Relaxed structures: F-43m ZnSe(110) on R-3m B(11-20)

3 cells of ZnSe(110) on 2 of B(11-20), with [1-1-2] along [2-201]; the film is strained by +4.5% and +0.1% in the plane and −1.7% along its normal. The learned potential PET-MAD placed the film on the substrate, for up to three pairs of terminations. DFT then relaxed up to 6 Å on each side of the interface, with the rest of the substrate held and the rest of the film rigid, and the same atoms of each slab alone.

The interface (168 B, 30 Se and 30 Zn atoms), relaxed in r2SCAN+rVV10:
228
Lattice="0.2787 7.0191 0 -10.0747 0 0 0 0 50.4" pbc="T T F"
B -9.24 3.04 7.102
B -4.202 3.04 7.102
B -5.589 3.967 7.095
B -0.551 3.967 7.095
B -5.591 2.414 7.621
B -0.554 2.414 7.621
B -9.243 4.593 7.623
B -4.206 4.593 7.623
B -8.22 3.441 8.416
B -3.183 3.441 8.416
B -6.607 3.571 8.414
B -1.57 3.571 8.414
B -5.671 5.17 8.447
B -0.634 5.17 8.447
B -9.158 1.841 8.451
B -4.12 1.841 8.451
B -8.306 0.564 9.293
B -3.269 0.564 9.293
B -5.717 2.305 9.295
B -0.68 2.305 9.295
B -9.111 4.705 9.299
B -4.074 4.705 9.299
B -6.525 6.45 9.296
B -1.488 6.45 9.296
B -9.2 2.989 9.845
B -4.162 2.989 9.845
B -5.628 4.022 9.839
B -0.591 4.022 9.839
B -6.717 1.127 9.91
B -1.68 1.127 9.91
B -8.111 5.889 9.908
B -3.073 5.889 9.908
B -9.234 0.085 10.796
B -4.197 0.085 10.796
B -8.213 1.534 10.796
B -3.176 1.534 10.796
B -6.617 5.478 10.798
B -1.58 5.478 10.798
B -5.596 6.931 10.8
B -0.558 6.931 10.8
B -6.703 1.17 11.668
B -1.665 1.17 11.668
B -8.13 5.848 11.665
B -3.092 5.848 11.665
B -9.216 2.991 11.793
B -4.178 2.991 11.793
B -5.617 4.028 11.793
B -0.58 4.028 11.793
B -8.275 0.519 12.231
B -3.238 0.519 12.231
B -6.558 6.5 12.231
B -1.52 6.5 12.231
B -5.74 2.331 12.365
B -0.703 2.331 12.365
B -9.093 4.688 12.365
B -4.056 4.688 12.365
B -9.252 1.96 13.236
B -4.215 1.96 13.236
B -8.246 3.439 13.236
B -3.209 3.439 13.236
B -6.587 3.58 13.236
B -1.55 3.58 13.236
B -5.581 5.06 13.236
B -0.544 5.06 13.236
B -5.74 2.331 14.107
B -0.703 2.331 14.107
B -9.093 4.688 14.107
B -4.056 4.688 14.107
B -8.275 0.519 14.241
B -3.238 0.519 14.241
B -6.558 6.5 14.241
B -1.52 6.5 14.241
B -9.216 2.991 14.679
B -4.178 2.991 14.679
B -5.617 4.028 14.679
B -0.58 4.028 14.679
B -6.713 1.179 14.813
B -1.676 1.179 14.813
B -8.12 5.84 14.813
B -3.082 5.84 14.813
B -9.245 0.07 15.684
B -4.208 0.07 15.684
B -8.239 1.55 15.684
B -3.202 1.55 15.684
B -6.594 5.469 15.684
B -1.557 5.469 15.684
B -5.588 6.949 15.684
B -0.551 6.949 15.684
B -6.713 1.179 16.555
B -1.676 1.179 16.555
B -8.12 5.84 16.555
B -3.082 5.84 16.555
B -9.216 2.991 16.689
B -4.178 2.991 16.689
B -5.617 4.028 16.689
B -0.58 4.028 16.689
B -8.275 0.519 17.127
B -3.238 0.519 17.127
B -6.558 6.5 17.127
B -1.52 6.5 17.127
B -5.74 2.331 17.261
B -0.703 2.331 17.261
B -9.093 4.688 17.261
B -4.056 4.688 17.261
B -9.252 1.96 18.132
B -4.215 1.96 18.132
B -8.246 3.439 18.132
B -3.209 3.439 18.132
B -6.587 3.58 18.132
B -1.55 3.58 18.132
B -5.581 5.06 18.132
B -0.544 5.06 18.132
B -5.74 2.331 19.003
B -0.703 2.331 19.003
B -9.093 4.688 19.003
B -4.056 4.688 19.003
B -8.275 0.519 19.137
B -3.238 0.519 19.137
B -6.558 6.5 19.137
B -1.52 6.5 19.137
B -9.213 2.99 19.589
B -4.179 3 19.575
B -5.624 4.031 19.57
B -0.576 4.024 19.595
B -6.711 1.173 19.705
B -1.665 1.171 19.701
B -8.125 5.84 19.732
B -3.094 5.846 19.703
B -3.179 1.536 20.549
B -9.243 0.077 20.592
B -4.202 0.08 20.564
B -8.235 1.552 20.583
B -6.596 5.47 20.604
B -1.584 5.494 20.567
B -0.556 6.942 20.572
B -5.591 6.952 20.588
B -6.721 1.178 21.447
B -1.677 1.144 21.456
B -4.215 3.04 21.473
B -8.107 5.877 21.494
B -3.098 5.878 21.461
B -9.199 2.985 21.646
B -5.649 4.041 21.617
B -0.55 4.027 21.552
B -3.264 0.567 22.029
B -1.512 6.466 22.05
B -8.326 0.594 22.086
B -5.727 2.329 22.111
B -6.533 6.472 22.07
B -0.703 2.287 22.177
B -9.073 4.726 22.203
B -4.086 4.719 22.161
B -4.131 1.858 22.786
B -3.21 3.44 22.856
B -1.581 3.6 22.898
B -0.633 5.203 22.915
B -9.239 1.851 23.042
B -6.53 3.493 23.135
B -5.592 5.055 23.091
B -8.229 3.453 23.151
B -5.54 2.127 23.836
B -4.029 4.615 23.911
B -9.222 4.792 23.948
B -0.811 2.395 23.951
Zn -6.526 0.293 24.19
B -0.647 4.072 24.21
B -3.957 2.796 24.251
B -9.368 3.07 24.372
B -5.446 3.781 24.51
Zn -2.914 6.051 24.956
Se -8.491 6.327 25.178
Se -2.405 1.699 25.273
Zn -8.118 4.304 26.338
Se -5.916 3.626 26.423
Se -2.435 5.185 27.445
Se -5.911 0.441 27.503
Zn -1.869 2.806 27.48
Se -9.417 2.681 27.553
Zn -8.273 0.477 27.755
Zn -4.893 5.23 27.85
Zn -5.142 1.556 29.501
Se -2.644 1.612 29.484
Se -9.175 6.261 29.494
Zn -1.615 6.274 29.474
Zn -8.383 3.929 29.563
Se -5.928 3.882 29.678
Zn -8.537 0.426 31.493
Se -6.045 0.424 31.493
Se -9.311 2.763 31.493
Zn -1.728 2.766 31.493
Zn -4.993 5.105 31.493
Se -2.502 5.103 31.493
Zn -5.133 1.596 33.455
Se -2.641 1.593 33.456
Zn -8.398 3.935 33.455
Se -5.906 3.933 33.456
Se -9.171 6.273 33.456
Zn -1.588 6.275 33.455
Zn -8.537 0.426 35.418
Se -6.045 0.424 35.418
Se -9.311 2.763 35.418
Zn -1.728 2.766 35.418
Zn -4.993 5.105 35.418
Se -2.502 5.103 35.418
Zn -5.133 1.596 37.38
Se -2.641 1.593 37.38
Zn -8.398 3.935 37.38
Se -5.906 3.933 37.38
Se -9.171 6.273 37.38
Zn -1.588 6.275 37.38
Zn -8.526 0.431 39.317
Zn -1.717 2.771 39.317
Zn -4.982 5.111 39.317
Se -6.033 0.435 39.353
Se -9.298 2.775 39.353
Se -2.489 5.115 39.353
Se -2.639 1.595 41.294
Se -5.904 3.935 41.294
Se -9.169 6.274 41.294
Zn -5.132 1.596 41.37
Zn -8.398 3.936 41.37
Zn -1.588 6.276 41.37
Zn -8.269 0.752 42.757
Zn -1.46 3.092 42.757
Zn -4.725 5.431 42.757
Se -5.975 0.502 43.376
Se -9.241 2.842 43.376
Se -2.431 5.181 43.376

The strained slab of F-43m ZnSe(110) alone (30 Se and 30 Zn atoms), relaxed in r2SCAN+rVV10:
60
Lattice="0.2787 7.0191 0 -10.0747 0 0 0 0 32" pbc="T T F"
Se -2.657 1.641 7.061
Se -5.923 3.98 7.062
Se -9.188 6.321 7.063
Zn -4.949 1.892 7.682
Zn -8.215 4.233 7.681
Zn -1.406 6.572 7.682
Zn -8.623 0.397 9.068
Se -6.129 0.394 9.145
Se -9.394 2.734 9.144
Zn -1.813 2.736 9.067
Zn -5.079 5.076 9.067
Se -2.585 5.074 9.145
Zn -5.208 1.572 11.121
Se -2.714 1.575 11.083
Zn -8.474 3.911 11.12
Se -5.981 3.915 11.083
Se -9.246 6.255 11.083
Zn -1.665 6.252 11.121
Zn -8.625 0.394 13.056
Se -6.133 0.392 13.057
Se -9.399 2.732 13.057
Zn -1.816 2.734 13.056
Zn -5.081 5.074 13.056
Se -2.59 5.071 13.057
Zn -5.221 1.564 15.019
Se -2.729 1.562 15.019
Zn -8.486 3.904 15.019
Se -5.994 3.901 15.019
Se -9.259 6.241 15.019
Zn -1.676 6.243 15.019
Zn -8.625 0.394 16.981
Se -6.133 0.392 16.982
Se -9.399 2.732 16.982
Zn -1.816 2.734 16.981
Zn -5.081 5.074 16.981
Se -2.59 5.071 16.982
Zn -5.221 1.564 18.944
Se -2.729 1.562 18.944
Zn -8.486 3.904 18.944
Se -5.994 3.901 18.944
Se -9.259 6.241 18.944
Zn -1.676 6.243 18.944
Zn -8.614 0.4 20.88
Se -6.121 0.404 20.917
Se -9.386 2.743 20.917
Zn -1.805 2.739 20.88
Zn -5.07 5.079 20.88
Se -2.577 5.083 20.917
Zn -5.22 1.565 22.933
Se -2.727 1.563 22.858
Zn -8.486 3.904 22.933
Se -5.992 3.903 22.858
Se -9.257 6.242 22.858
Zn -1.676 6.244 22.933
Zn -8.357 0.72 24.321
Zn -1.548 3.06 24.321
Zn -4.813 5.4 24.321
Se -6.063 0.47 24.939
Se -9.329 2.81 24.939
Se -2.519 5.15 24.939
